Relaxed structures from a DFT study of C on In's site at the inversion domain boundary of the type IDB* on (10-10) in InN (P63mc)

They can include metastable forms and reference structures, such as a clean host or a free molecule. Learned potentials proposed many of the starting structures, and made any amorphous part.

A guest at one site (CIn143N144, charge +1), relaxed in r2SCAN:
288
Lattice="10.6427 0 0 0 11.4441 0 0 0 36.9844" pbc="T T T"
N 3.551 3.527 1.018
N 10.639 3.527 1.018
In 3.55 5.7 0.987
In 7.095 5.696 1.006
In 10.64 5.7 0.987
N 3.552 9.249 0.982
N 10.638 9.249 0.982
N 7.095 9.254 0.986
In 3.551 11.42 0.985
In 7.095 11.428 1
In 10.639 11.42 0.985
N 7.095 3.521 1.075
N 1.774 0.653 2.024
N 5.316 0.671 2.03
N 8.874 0.671 2.03
In 1.774 2.82 2.013
N 1.774 6.392 2.013
N 5.317 6.375 2.04
N 8.873 6.375 2.04
In 1.774 8.563 1.991
In 5.324 8.553 1.999
In 8.866 8.553 1.999
In 5.299 2.837 2.079
In 8.891 2.837 2.079
In 1.774 5.697 4.044
N 5.316 9.245 4.046
N 8.874 9.245 4.046
N 1.774 3.534 4.066
In 5.321 5.685 4.087
In 8.869 5.685 4.087
N 1.774 9.227 4.056
In 1.774 11.398 4.065
In 5.31 11.418 4.067
In 8.88 11.418 4.067
N 5.266 3.508 4.193
N 8.924 3.508 4.193
N 7.095 0.644 5.081
N 0.014 0.694 5.095
N 3.534 0.694 5.095
In 7.095 2.803 5.116
N 0.009 6.323 5.114
N 3.538 6.323 5.114
N 7.095 6.398 5.094
In 3.553 8.509 5.054
In 10.637 8.509 5.054
In 7.095 8.573 5.066
In 0.103 2.837 5.179
In 3.444 2.837 5.179
In 7.095 0.003 7.144
In 7.095 5.686 7.132
N 3.628 9.213 7.056
N 10.562 9.213 7.056
N 7.095 9.269 7.127
In 3.583 11.381 7.109
In 10.607 11.381 7.109
N 7.095 3.525 7.162
In 0.096 5.78 7.2
In 3.451 5.78 7.2
N 0.554 3.476 7.462
N 2.993 3.476 7.462
N 5.306 0.738 8.088
N 8.884 0.738 8.088
In 5.22 2.922 8.139
In 8.97 2.922 8.139
N 5.303 6.295 8.134
N 8.887 6.295 8.134
N 1.774 6.622 8.125
In 5.329 8.546 8.095
In 8.861 8.546 8.095
C 1.774 3.306 8.17
In 1.774 8.926 8.152
N 1.774 11.296 8.179
N 1.774 3.045 9.555
In 1.774 0.684 10.063
In 5.328 0.69 10.256
In 8.862 0.69 10.256
N 5.328 2.899 10.26
N 8.862 2.899 10.26
In 5.311 6.399 10.297
In 8.879 6.399 10.297
In 1.774 6.515 10.255
N 5.309 8.603 10.255
N 8.881 8.603 10.255
N 1.774 8.668 10.309
In 0.04 3.584 11.089
In 3.508 3.584 11.089
N 7.095 0.001 11.242
N 0.038 0.098 11.21
N 3.51 0.098 11.21
In 7.095 3.589 11.247
N 0.038 5.722 11.237
N 3.51 5.722 11.237
In 7.095 9.275 11.237
In 0 9.352 11.246
In 3.548 9.352 11.246
N 7.095 5.745 11.277
N 0.047 2.915 13.161
N 3.501 2.915 13.161
In 0.019 0.744 13.275
In 3.529 0.744 13.275
In 7.095 0.718 13.3
N 7.095 2.885 13.279
In 0.008 6.453 13.292
In 3.539 6.453 13.292
In 7.095 6.456 13.328
N 3.552 8.624 13.284
N 7.095 8.622 13.298
N 10.638 8.624 13.284
N 1.774 0.035 14.302
N 5.304 0.042 14.29
N 8.886 0.042 14.29
In 1.774 3.6 14.278
In 5.294 3.579 14.258
In 8.897 3.579 14.258
N 5.308 5.748 14.303
N 8.882 5.748 14.303
N 1.774 5.766 14.314
In 1.774 9.306 14.314
In 5.317 9.31 14.32
In 8.873 9.31 14.32
N 1.774 2.893 16.32
N 5.306 2.894 16.31
N 8.884 2.894 16.31
In 1.774 0.719 16.36
In 5.316 0.721 16.354
In 8.875 0.721 16.354
In 1.774 6.446 16.372
In 5.316 6.437 16.365
In 8.874 6.437 16.365
N 1.774 8.616 16.358
N 5.32 8.61 16.36
N 8.87 8.61 16.36
In 7.095 3.572 17.347
N 0.001 0.028 17.38
N 3.547 0.028 17.38
N 7.095 0.03 17.367
In 0.004 3.576 17.374
In 3.544 3.576 17.374
N 0.002 5.747 17.386
N 3.546 5.747 17.386
N 7.095 5.744 17.373
In 0 9.3 17.394
In 3.547 9.3 17.394
In 7.095 9.299 17.39
In 0 0.709 19.44
In 3.548 0.709 19.44
In 7.095 0.71 19.43
N 0.001 2.882 19.419
N 3.547 2.882 19.419
N 7.095 2.884 19.4
In 0 6.431 19.445
In 3.548 6.431 19.445
In 7.095 6.428 19.435
N 0 8.603 19.436
N 3.548 8.603 19.436
N 7.095 8.601 19.432
N 1.774 0.018 20.462
N 5.324 0.019 20.458
N 8.867 0.019 20.458
In 1.774 3.567 20.46
In 5.325 3.567 20.452
In 8.866 3.567 20.452
N 1.774 5.739 20.465
N 5.324 5.738 20.461
N 8.867 5.738 20.461
In 1.774 9.29 20.47
In 5.323 9.29 20.467
In 8.868 9.29 20.467
In 1.774 0.7 22.521
In 5.323 0.7 22.518
In 8.868 0.7 22.518
N 1.774 2.873 22.508
N 5.323 2.873 22.502
N 8.868 2.873 22.502
In 1.774 6.421 22.523
In 5.322 6.42 22.52
In 8.868 6.42 22.52
N 1.774 8.594 22.515
N 5.322 8.594 22.513
N 8.869 8.594 22.513
N -0.001 0.011 23.542
N 3.549 0.011 23.542
N 7.095 0.011 23.543
In 3.549 3.563 23.534
In 7.095 3.563 23.534
In 10.641 3.563 23.534
N -0.001 5.732 23.544
N 3.549 5.732 23.544
N 7.095 5.732 23.544
In 0 9.285 23.539
In 3.548 9.285 23.539
In 7.095 9.285 23.539
In 0 0.691 25.606
In 3.548 0.691 25.606
In 7.095 0.691 25.606
N 0 2.858 25.586
N 3.548 2.858 25.586
N 7.095 2.858 25.585
In 0 6.411 25.608
In 3.548 6.411 25.608
In 7.095 6.411 25.608
N 0 8.579 25.589
N 3.548 8.579 25.589
N 7.095 8.579 25.588
N 1.774 0.017 26.603
N 5.322 0.016 26.603
N 8.869 0.016 26.603
In 1.774 3.528 26.597
In 5.322 3.528 26.596
In 8.869 3.528 26.596
N 1.774 5.736 26.605
N 5.322 5.737 26.604
N 8.869 5.737 26.604
In 1.774 9.252 26.595
In 5.322 9.252 26.595
In 8.869 9.252 26.595
In 1.774 0.03 28.767
In 5.321 0.03 28.766
In 8.869 0.03 28.766
N 1.774 3.542 28.764
N 5.321 3.542 28.763
N 8.869 3.542 28.763
In 1.774 5.75 28.768
In 5.321 5.75 28.767
In 8.869 5.75 28.767
N 1.774 9.266 28.76
N 5.321 9.265 28.759
N 8.869 9.265 28.759
N 0 0.701 29.777
N 3.548 0.701 29.777
N 7.095 0.701 29.776
In -0.001 2.868 29.761
In 3.549 2.868 29.761
In 7.095 2.868 29.76
N 0 6.422 29.778
N 3.548 6.422 29.778
N 7.095 6.422 29.777
In 0 8.589 29.753
In 3.548 8.589 29.753
In 7.095 8.59 29.752
N 3.55 3.545 31.831
N 7.095 3.546 31.827
N 10.64 3.545 31.831
In 3.549 5.715 31.826
In 7.095 5.715 31.824
In 10.642 5.715 31.826
N -0.001 9.269 31.817
N 3.548 9.269 31.817
N 7.095 9.269 31.816
In 3.549 11.439 31.825
In 7.095 11.439 31.824
In 10.642 11.439 31.825
In 1.774 2.857 32.85
In 1.774 8.579 32.835
In 5.322 8.579 32.836
In 8.868 8.579 32.836
N 1.774 0.685 32.851
N 5.323 0.685 32.854
N 8.868 0.685 32.854
In 5.325 2.857 32.856
In 8.865 2.857 32.856
N 1.774 6.405 32.852
N 5.323 6.405 32.855
N 8.868 6.405 32.855
N 1.774 3.536 34.916
N 5.331 3.536 34.924
N 8.86 3.536 34.924
In 1.774 5.708 34.897
In 5.325 5.708 34.9
In 8.865 5.708 34.9
N 1.774 9.261 34.894
N 5.324 9.261 34.895
N 8.867 9.261 34.895
In 1.774 11.433 34.895
In 5.325 11.434 34.899
In 8.865 11.434 34.899
N 0 0.675 35.93
N 3.548 0.675 35.93
N 7.095 0.678 35.942
In 3.551 2.845 35.934
In 10.639 2.846 35.934
N 3.549 6.394 35.931
N 7.095 6.391 35.946
N 10.641 6.394 35.931
In 3.549 8.567 35.909
In 7.095 8.567 35.915
In 10.642 8.567 35.909
In 7.095 2.848 35.969

A guest at one site (CIn143N144, charge +1), relaxed in r2SCAN:
288
Lattice="10.6427 0 0 0 11.4441 0 0 0 36.9844" pbc="T T T"
In 0.024 0.003 0.97
In 3.573 0.009 0.97
In 7.126 0.006 0.977
N 0.041 3.553 0.994
N 3.583 3.559 0.989
N 7.17 3.555 1.004
In 0.036 5.723 0.988
In 3.582 5.731 0.987
In 7.14 5.728 1
N 0.025 9.276 0.987
N 3.57 9.282 0.987
N 7.13 9.277 0.997
N 1.796 0.697 2.001
N 5.347 0.698 1.998
N 8.899 0.696 2.012
In 1.813 2.869 2.016
In 5.372 2.87 1.984
N 1.804 6.414 2.027
N 5.357 6.426 2.011
In 1.8 8.582 2.002
In 5.345 8.593 2.005
In 8.903 8.574 2.013
In 8.936 2.867 2.051
N 8.918 6.401 2.051
In 5.337 0.022 4.042
N 5.408 3.574 4.017
In 1.791 11.428 4.028
In 8.885 11.434 4.041
N 1.824 3.576 4.075
In 1.827 5.746 4.079
In 5.356 5.744 4.06
In 8.936 5.705 4.099
N 1.777 9.259 4.068
N 5.341 9.296 4.063
N 8.914 9.258 4.077
N 9.005 3.53 4.157
N 3.544 0.732 5.035
N 0.022 0.678 5.062
N 7.117 0.7 5.067
In 3.625 2.913 5.067
In 7.153 2.871 5.059
N 7.145 6.416 5.077
N 3.593 6.467 5.095
In 0.028 8.537 5.105
In 3.566 8.629 5.094
In 7.115 8.578 5.056
In 0.154 2.813 5.162
N 0.058 6.334 5.199
In 10.572 0.035 7.091
In 3.495 0.227 7.101
N 3.665 3.564 7.056
N 7.202 3.592 7.108
In 3.6 5.656 7.127
In 7.133 5.757 7.129
N 0.017 9.337 7.139
N 7.108 9.277 7.116
N 3.508 9.477 7.135
In 7.069 11.437 7.101
In 0.139 5.611 7.262
N 0.379 3.241 7.538
N 5.307 0.703 8.1
N 8.827 0.673 8.123
N 1.553 1.161 8.098
In 5.354 2.923 8.055
N 8.956 6.351 8.124
N 1.863 6.456 8.121
N 5.356 6.477 8.093
In 1.797 8.63 8.096
In 8.887 8.591 8.099
In 5.289 8.682 8.093
In 8.871 2.859 8.153
C 1.177 2.501 8.416
N 1.474 2.875 9.728
In 1.739 0.682 10.247
In 5.306 0.676 10.243
N 5.289 2.876 10.223
In 5.297 6.425 10.238
In 8.818 0.646 10.281
N 8.783 2.853 10.283
In 1.753 6.433 10.26
In 8.837 6.402 10.281
N 1.743 8.637 10.259
N 5.276 8.628 10.26
N 8.835 8.602 10.259
In 3.515 3.568 11.112
N 3.501 0.037 11.217
N 10.627 0.01 11.237
In 10.558 3.589 11.163
N 3.511 5.7 11.229
In 10.609 9.279 11.25
In 7.029 3.573 11.259
N 7.055 5.733 11.263
N 10.632 5.73 11.255
In 3.513 9.3 11.252
In 7.057 9.268 11.255
N 7.05 11.431 11.27
N 3.464 2.881 13.169
N 10.63 2.878 13.205
In 3.504 0.71 13.293
In 7.056 0.703 13.317
In 10.614 0.707 13.301
N 7.049 2.869 13.296
In 3.512 6.42 13.296
In 7.06 6.427 13.321
In 10.613 6.43 13.314
N 3.513 8.591 13.29
N 7.062 8.593 13.307
N 10.61 8.597 13.297
N 1.742 0.01 14.308
N 5.271 0.012 14.305
N 8.842 0.013 14.308
In 1.732 3.568 14.289
In 5.255 3.556 14.281
In 8.845 3.555 14.29
N 1.744 5.734 14.316
N 5.277 5.723 14.31
N 8.841 5.724 14.313
In 1.742 9.279 14.327
In 5.284 9.279 14.327
In 8.838 9.282 14.33
N 1.745 2.868 16.329
N 5.275 2.867 16.326
N 8.849 2.867 16.334
In 1.746 0.696 16.371
In 5.286 0.695 16.369
In 8.844 0.696 16.372
In 1.748 6.419 16.377
In 5.289 6.415 16.373
In 8.843 6.415 16.375
N 1.747 8.59 16.367
N 5.292 8.587 16.366
N 8.843 8.587 16.368
N 3.517 0.004 17.389
N 7.065 0.006 17.379
N 10.616 0.004 17.387
In 3.513 3.555 17.387
In 7.062 3.551 17.366
In 10.617 3.554 17.385
N 3.519 5.724 17.392
N 7.065 5.721 17.382
N 10.617 5.724 17.389
In 3.52 9.276 17.403
In 7.067 9.275 17.398
In 10.616 9.276 17.403
In 3.526 0.69 19.449
In 7.074 0.691 19.442
In 10.623 0.69 19.448
N 3.526 2.862 19.428
N 7.073 2.863 19.413
N 10.624 2.862 19.427
In 7.074 6.409 19.444
In 10.623 6.411 19.449
N 3.528 8.583 19.443
N 7.075 8.582 19.439
N 10.624 8.583 19.443
In 3.527 6.411 19.451
N 1.753 0 20.467
N 5.302 0 20.464
N 8.847 0 20.462
In 5.303 3.549 20.462
In 8.847 3.549 20.459
In 1.754 3.55 20.468
N 1.753 5.721 20.468
N 5.302 5.72 20.465
N 8.847 5.72 20.464
In 1.754 9.272 20.476
In 5.303 9.272 20.474
In 8.849 9.272 20.473
In 1.762 0.686 22.526
In 5.31 0.686 22.523
In 8.856 0.686 22.523
N 1.762 2.858 22.513
N 5.311 2.859 22.508
N 8.857 2.859 22.506
In 1.762 6.407 22.527
In 5.31 6.407 22.525
In 8.856 6.407 22.524
N 1.763 8.58 22.52
N 5.311 8.58 22.518
N 8.858 8.58 22.517
In 3.538 3.551 23.538
In 7.084 3.551 23.538
In 10.63 3.551 23.538
N 3.537 5.72 23.545
N 7.084 5.719 23.545
N 10.63 5.72 23.545
In 3.537 9.274 23.544
In 7.085 9.274 23.543
In 10.631 9.274 23.544
N 3.537 11.443 23.544
N 7.084 11.442 23.544
N 10.63 11.443 23.544
In 3.544 0.683 25.607
In 7.091 0.683 25.607
In 10.639 0.683 25.607
N 3.546 2.85 25.587
N 7.092 2.85 25.586
N 10.64 2.85 25.587
In 3.544 6.405 25.608
In 7.092 6.405 25.608
In 10.639 6.405 25.608
N 3.545 8.571 25.591
N 7.092 8.571 25.591
N 10.64 8.571 25.591
N 1.77 0.009 26.599
N 5.318 0.009 26.6
N 8.865 0.009 26.599
In 1.772 3.524 26.596
In 5.319 3.524 26.596
In 8.866 3.524 26.596
N 1.771 5.731 26.601
N 5.318 5.731 26.601
N 8.865 5.731 26.601
In 1.772 9.245 26.598
In 5.319 9.245 26.598
In 8.866 9.245 26.598
In 1.783 0.03 28.764
In 5.33 0.03 28.764
In 8.877 0.03 28.764
N 1.785 3.544 28.758
N 5.331 3.544 28.759
N 8.878 3.544 28.758
In 1.783 5.751 28.766
In 5.33 5.751 28.766
In 8.877 5.751 28.765
N 1.784 9.266 28.76
N 5.331 9.267 28.76
N 8.878 9.266 28.76
N 0.009 0.705 29.767
N 3.557 0.705 29.769
N 7.103 0.705 29.768
In 0.01 2.871 29.753
In 3.559 2.871 29.757
In 7.105 2.871 29.755
N 0.009 6.426 29.769
N 3.557 6.426 29.772
N 7.104 6.426 29.771
In 0.01 8.593 29.754
In 3.558 8.593 29.756
In 7.104 8.593 29.755
In 0.016 0.003 31.817
In 3.565 0.004 31.819
In 7.111 0.004 31.818
N 0.019 3.557 31.813
N 3.569 3.557 31.819
N 7.114 3.557 31.816
In 0.017 5.726 31.821
In 3.566 5.726 31.824
In 7.112 5.726 31.823
N 0.017 9.279 31.814
N 3.566 9.279 31.816
N 7.111 9.279 31.815
N 1.79 0.698 32.839
N 5.339 0.699 32.843
N 8.885 0.698 32.839
In 1.792 2.871 32.837
In 5.343 2.872 32.844
In 8.889 2.87 32.836
N 1.791 6.42 32.845
N 8.887 6.42 32.846
In 1.791 8.592 32.836
In 5.34 8.592 32.841
In 8.886 8.592 32.837
N 5.34 6.419 32.851
In 1.796 0.007 34.885
In 5.347 0.009 34.889
In 8.892 0.006 34.885
N 1.8 3.558 34.894
N 5.357 3.558 34.905
N 8.902 3.558 34.892
In 1.799 5.729 34.892
In 5.351 5.73 34.901
In 8.896 5.729 34.893
N 1.797 9.28 34.893
N 5.348 9.28 34.898
N 8.892 9.279 34.894
N 0.022 0.696 35.915
N 3.57 0.699 35.913
N 7.121 0.698 35.92
In 0.028 2.868 35.919
In 3.574 2.871 35.915
In 7.137 2.871 35.925
N 0.026 6.417 35.928
N 3.572 6.419 35.926
N 7.127 6.417 35.936
In 0.024 8.589 35.913
In 3.571 8.59 35.914
In 7.121 8.589 35.921

A guest at one site (CIn143N144, charge +1), relaxed in r2SCAN:
288
Lattice="10.6427 0 0 0 11.4441 0 0 0 36.9844" pbc="T T T"
In 0 0.018 1.026
In 3.521 0.029 1.044
In 7.121 0.029 1.044
N 0 3.581 0.991
N 3.537 3.572 0.998
N 7.106 3.572 0.998
In 3.544 5.749 0.975
In 7.098 5.749 0.975
In 0 5.756 0.98
N 0 9.296 0.997
N 3.543 9.306 1.005
N 7.1 9.306 1.005
N 5.321 0.719 2.036
In 1.762 2.877 2.01
In 5.321 2.889 1.996
In 8.88 2.877 2.01
N 1.778 6.446 2.005
N 5.321 6.442 1.996
N 8.865 6.446 2.005
In 1.77 8.62 2.025
In 5.321 8.611 2.011
In 8.873 8.62 2.025
N 1.732 0.706 2.14
N 8.911 0.706 2.14
N 5.321 3.6 4.044
In 1.773 5.743 4.039
In 8.87 5.743 4.039
In 5.321 5.773 4.04
In 5.321 0.009 4.064
N 1.761 3.554 4.066
N 8.881 3.554 4.066
N 1.764 9.332 4.078
N 5.321 9.288 4.081
N 8.879 9.332 4.078
In 1.73 0.035 4.21
In 8.912 0.035 4.21
In 3.558 2.897 5.045
In 7.084 2.897 5.045
N 0 6.427 5.015
N 3.553 0.738 5.076
N 7.089 0.738 5.076
In 0 2.959 5.125
N 3.542 6.439 5.071
N 7.1 6.439 5.071
In 0 8.605 5.096
In 3.532 8.606 5.087
In 7.11 8.606 5.087
N 0 0.716 5.66
In 3.446 0.039 7.08
In 7.196 0.039 7.08
C 0 0.633 7.097
N 3.547 3.551 7.105
N 7.095 3.551 7.105
N 0 3.758 7.095
In 3.562 5.74 7.12
In 7.081 5.74 7.12
In 0 5.926 7.108
N 0 9.071 7.121
N 3.524 9.345 7.143
N 7.118 9.345 7.143
N 1.222 0.722 7.784
N 9.42 0.722 7.784
N 5.321 0.664 8.051
In 5.321 2.874 8.092
In 1.719 3.034 8.065
In 8.924 3.034 8.065
N 1.814 6.372 8.134
N 8.828 6.372 8.133
N 5.321 6.452 8.092
In 1.747 8.611 8.118
In 8.895 8.611 8.118
In 5.321 8.67 8.12
In 1.669 0.628 10.121
In 8.974 0.627 10.121
In 5.321 0.63 10.221
N 1.772 2.804 10.181
N 5.321 2.834 10.239
N 8.87 2.804 10.181
In 1.778 6.369 10.275
In 5.321 6.385 10.256
In 8.864 6.369 10.275
N 1.771 8.568 10.277
N 5.321 8.592 10.27
N 8.872 8.568 10.277
N 3.48 11.429 11.123
N 7.163 11.429 11.123
In 0 3.506 11.22
In 3.544 3.51 11.215
In 7.099 3.51 11.215
N 3.554 5.672 11.25
N 7.089 5.672 11.25
In 3.536 9.255 11.244
In 7.107 9.256 11.244
N 0 11.391 11.231
N 0 5.661 11.255
In 0 9.224 11.265
In 3.523 0.664 13.234
In 7.12 0.664 13.234
In 0 0.662 13.291
N 0 2.829 13.265
N 3.538 2.828 13.261
N 7.104 2.828 13.261
In 0 6.377 13.313
In 3.55 6.387 13.303
In 7.092 6.387 13.303
N 0 8.545 13.31
N 3.547 8.56 13.29
N 7.096 8.56 13.29
N 5.321 11.425 14.232
In 1.775 3.52 14.309
In 5.321 3.514 14.292
In 8.868 3.52 14.309
N 1.778 5.69 14.317
N 5.321 5.687 14.313
N 8.865 5.69 14.317
In 1.776 9.237 14.327
In 5.321 9.247 14.313
In 8.867 9.237 14.327
N 1.777 11.412 14.289
N 8.866 11.412 14.289
In 5.322 0.661 16.321
N 5.322 2.831 16.338
In 1.777 0.662 16.354
In 8.866 0.662 16.354
N 1.773 2.833 16.351
N 8.87 2.833 16.351
In 1.775 6.383 16.375
In 5.322 6.385 16.368
In 8.868 6.383 16.375
N 1.775 8.555 16.37
N 5.322 8.56 16.357
N 8.868 8.555 16.37
In 0 3.523 17.389
In 3.551 3.522 17.383
In 7.092 3.522 17.383
N 0 5.694 17.392
N 3.55 5.694 17.391
N 7.093 5.694 17.391
In 0 9.246 17.399
In 3.551 9.247 17.396
In 7.092 9.247 17.396
N 0 11.42 17.375
N 3.557 11.421 17.366
N 7.086 11.421 17.366
In 0 0.666 19.437
In 3.552 0.667 19.43
In 7.092 0.667 19.43
N 0 2.838 19.435
N 3.549 2.838 19.43
N 7.094 2.838 19.43
In 0 6.388 19.448
In 3.549 6.388 19.446
In 7.095 6.388 19.446
N 0 8.561 19.444
N 3.549 8.561 19.441
N 7.094 8.561 19.441
In 1.775 3.529 20.466
In 5.322 3.53 20.466
In 8.868 3.529 20.466
N 1.775 5.701 20.469
N 5.322 5.702 20.47
N 8.868 5.701 20.469
In 1.775 9.253 20.472
In 5.322 9.253 20.473
In 8.868 9.253 20.472
N 1.777 11.426 20.459
N 5.322 11.425 20.462
N 8.866 11.426 20.459
In 1.775 0.673 22.518
In 5.322 0.673 22.52
In 8.868 0.673 22.518
N 1.775 2.846 22.516
N 5.322 2.846 22.516
N 8.869 2.846 22.516
In 1.774 6.395 22.525
In 5.322 6.395 22.525
In 8.869 6.395 22.525
N 1.774 8.569 22.521
N 5.322 8.568 22.522
N 8.869 8.569 22.521
In 0 3.542 23.54
In 3.548 3.542 23.541
In 7.095 3.542 23.541
N 0 5.711 23.549
N 3.548 5.711 23.55
N 7.096 5.711 23.55
In 0 9.265 23.544
In 3.548 9.265 23.545
In 7.095 9.265 23.545
N 0 11.435 23.546
N 3.548 11.434 23.547
N 7.095 11.434 23.547
In 0 0.68 25.608
In 3.548 0.681 25.608
In 7.095 0.681 25.608
N 0 2.847 25.594
N 3.548 2.847 25.595
N 7.095 2.847 25.595
In 0 6.403 25.608
In 3.548 6.403 25.608
In 7.095 6.403 25.608
N 0 8.571 25.598
N 3.548 8.57 25.599
N 7.095 8.57 25.599
N 1.774 0.012 26.609
N 5.322 0.012 26.609
N 8.869 0.012 26.609
In 1.774 3.524 26.599
In 5.322 3.524 26.6
In 8.869 3.524 26.599
N 1.774 5.731 26.604
N 5.322 5.731 26.605
N 8.869 5.731 26.604
In 1.774 9.248 26.604
In 5.322 9.247 26.604
In 8.869 9.248 26.604
In 1.775 0.036 28.773
In 5.322 0.036 28.773
In 8.868 0.036 28.773
N 1.775 3.549 28.765
N 5.322 3.55 28.765
N 8.868 3.549 28.765
In 1.774 5.758 28.766
In 5.322 5.758 28.766
In 8.869 5.758 28.766
N 1.775 9.273 28.769
N 5.322 9.273 28.769
N 8.868 9.273 28.769
N 0 0.711 29.782
N 3.549 0.711 29.787
N 7.094 0.711 29.787
In 0 2.878 29.758
In 3.548 2.878 29.761
In 7.095 2.878 29.761
N 0 6.435 29.772
N 3.548 6.435 29.773
N 7.095 6.435 29.773
In 0 8.601 29.761
In 3.548 8.602 29.764
In 7.095 8.602 29.764
In 0 0.015 31.833
In 3.55 0.016 31.84
In 7.093 0.016 31.84
N 0 3.568 31.821
N 3.549 3.567 31.824
N 7.094 3.567 31.824
In 0 5.737 31.821
In 3.549 5.737 31.823
In 7.094 5.737 31.823
N 0 9.291 31.825
N 3.549 9.292 31.827
N 7.094 9.292 31.827
In 1.774 2.882 32.842
In 5.321 2.881 32.848
In 8.869 2.882 32.842
N 1.774 6.433 32.845
N 5.321 6.434 32.848
N 8.869 6.433 32.845
In 1.774 8.606 32.846
In 8.869 8.606 32.846
N 1.773 0.709 32.867
N 5.321 0.708 32.883
N 8.87 0.709 32.867
In 5.321 8.608 32.852
In 1.771 0.023 34.915
In 5.321 0.026 34.938
In 8.872 0.023 34.915
N 1.773 3.573 34.9
N 5.321 3.57 34.909
N 8.869 3.573 34.9
In 1.774 5.746 34.89
In 5.321 5.745 34.892
In 8.869 5.746 34.89
N 1.773 9.297 34.905
N 5.321 9.3 34.912
N 8.869 9.297 34.905
In 0 2.887 35.92
In 3.543 2.883 35.923
In 7.1 2.883 35.923
N 0 6.436 35.92
N 3.547 6.439 35.92
N 7.096 6.439 35.92
In 0 8.607 35.923
In 3.546 8.613 35.929
In 7.097 8.613 35.929
N 0 0.713 35.966
N 3.534 0.711 35.976
N 7.108 0.711 35.976
